Relaxed surfaces of PtCa8 (Fm-3m)

Miller indices refer to the conventional cell with roughly a = 11.2 Å. A slab's termination, or an adsorbate's site, needn't be the most stable one. Unless it was free, the lattice is the bulk crystal's, which may come from another functional.

A (111) slab (16 Ca and 2 Pt atoms), relaxed in r2SCAN:
18
Lattice="7.9539 0 0 -3.9769 6.8883 0 0 0 24.7615" pbc="T T F"
Ca 3.977 0.003 7.544
Ca 1.991 3.443 7.544
Ca 5.963 3.443 7.544
Ca 0 0 7.605
Pt 0 4.592 9.09
Ca 0 2.316 10.746
Ca 3.977 2.296 10.742
Ca -1.971 5.73 10.746
Ca 1.971 5.73 10.746
Ca 2.006 1.158 14.015
Ca 5.948 1.158 14.015
Ca 0 4.592 14.02
Ca 3.977 4.572 14.015
Pt 3.977 2.296 15.672
Ca 0 0 17.157
Ca -1.986 3.446 17.218
Ca 1.986 3.446 17.218
Ca 0 6.885 17.218

A (111) slab with Ca16 beyond the crystal's formula (24 Ca and 1 Pt atoms), relaxed in r2SCAN:
25
Lattice="7.9539 0 0 -3.9769 6.8883 0 0 0 31.2558" pbc="T T F"
Ca 0 0 7.635
Ca 3.977 0.001 7.626
Ca 1.989 3.444 7.626
Ca 5.965 3.444 7.626
Ca 0 2.301 10.76
Ca 3.977 2.296 10.761
Ca -1.984 5.738 10.76
Ca 1.984 5.738 10.76
Ca 1.993 1.151 14.008
Ca 5.961 1.151 14.008
Ca 0 4.592 13.991
Ca 3.977 4.587 14.008
Pt 3.977 2.296 15.628
Ca 3.977 0.005 17.248
Ca 1.993 3.442 17.248
Ca 5.961 3.442 17.248
Ca 0 0 17.265
Ca 0 2.291 20.495
Ca 3.977 2.296 20.495
Ca -1.993 5.743 20.495
Ca 1.993 5.743 20.495
Ca 1.989 1.148 23.629
Ca 5.965 1.148 23.629
Ca 0 4.592 23.621
Ca 3.977 4.591 23.629

A (111) slab with Ca8 beyond the crystal's formula (16 Ca and 1 Pt atoms), relaxed in r2SCAN:
17
Lattice="7.9539 0 0 -3.9769 6.8883 0 0 0 24.7733" pbc="T T F"
Ca 0 0 7.621
Ca 3.977 0.007 7.61
Ca 1.994 3.441 7.61
Ca 5.959 3.441 7.61
Ca 3.977 2.296 10.745
Ca 0 2.29 10.763
Ca -1.994 5.743 10.763
Ca 1.994 5.743 10.763
Pt 0 0 12.387
Ca 1.983 1.145 14.011
Ca 5.971 1.145 14.011
Ca 0 4.592 14.029
Ca 3.977 4.598 14.011
Ca 0 0 17.153
Ca -1.982 3.448 17.163
Ca 1.982 3.448 17.163
Ca 0 6.881 17.163

A (111) slab with Ca6Pt beyond the crystal's formula (30 Ca and 4 Pt atoms), relaxed in r2SCAN:
34
Lattice="7.9539 0 0 0 13.7765 0 0 0 24.7615" pbc="T T F"
Ca 0 6.889 7.544
Ca 2.013 3.449 7.614
Ca 5.941 3.449 7.614
Ca 3.977 6.886 7.6
Ca 1.995 10.317 7.602
Ca 5.959 10.317 7.602
Ca 3.977 0.02 7.651
Pt 0 4.594 9.101
Pt 3.977 11.488 9.13
Ca 0 2.317 10.747
Ca 1.98 5.731 10.745
Ca 5.974 5.731 10.745
Ca 3.977 2.315 10.82
Ca 0 9.155 10.778
Ca 3.977 9.186 10.756
Ca 1.992 12.63 10.757
Ca 5.962 12.63 10.757
Ca 3.977 11.461 13.941
Ca 1.992 1.146 14.004
Ca 5.962 1.146 14.004
Ca 0 4.622 13.983
Ca 3.977 4.591 14.005
Ca 1.98 8.045 14.016
Ca 5.974 8.045 14.016
Ca 0 11.459 14.015
Pt 3.977 2.289 15.631
Pt 0 9.183 15.661
Ca 2.013 10.328 17.147
Ca 5.941 10.328 17.147
Ca 3.977 13.756 17.111
Ca 1.995 3.459 17.159
Ca 5.959 3.459 17.159
Ca 0 6.887 17.217
Ca 3.977 6.891 17.161
